Relaxed surfaces of WTi2C3 (P-3m1)

Miller indices refer to the conventional cell with roughly a = 3.0 Å, c = 7.5 Å. A slab's termination, or an adsorbate's site, needn't be the most stable one. Unless it was free, the lattice is the bulk crystal's, which may come from another functional.

A (10-12) slab (15 C, 10 Ti and 5 W atoms), relaxed in r2SCAN:
30
Lattice="3.0608 0 0 0 9.2035 0 0 0 23.4117" pbc="T T F"
C 1.53 4.646 7.289
C 1.53 7.664 7.336
C 1.53 1.551 7.358
Ti 0 0.029 7.457
Ti 0 3.104 7.457
W 0 6.163 7.544
C 0 0.034 9.523
Ti 1.53 1.573 9.547
C 0 3.093 9.524
W 1.53 4.617 9.55
C 0 6.194 9.521
Ti 1.53 7.742 9.605
Ti 0 0.044 11.745
C 1.53 1.569 11.698
W 0 3.096 11.706
C 1.53 4.623 11.714
Ti 0 6.147 11.667
C 1.53 7.698 11.706
Ti 1.53 7.653 13.806
W 1.53 1.575 13.862
C 0 3.099 13.887
Ti 1.53 4.618 13.865
C 0 6.158 13.889
C 0 9.202 13.89
W 0 0.029 15.867
Ti 0 3.088 15.954
Ti 0 6.163 15.955
C 1.53 1.546 16.123
C 1.53 4.641 16.054
C 1.53 7.731 16.076
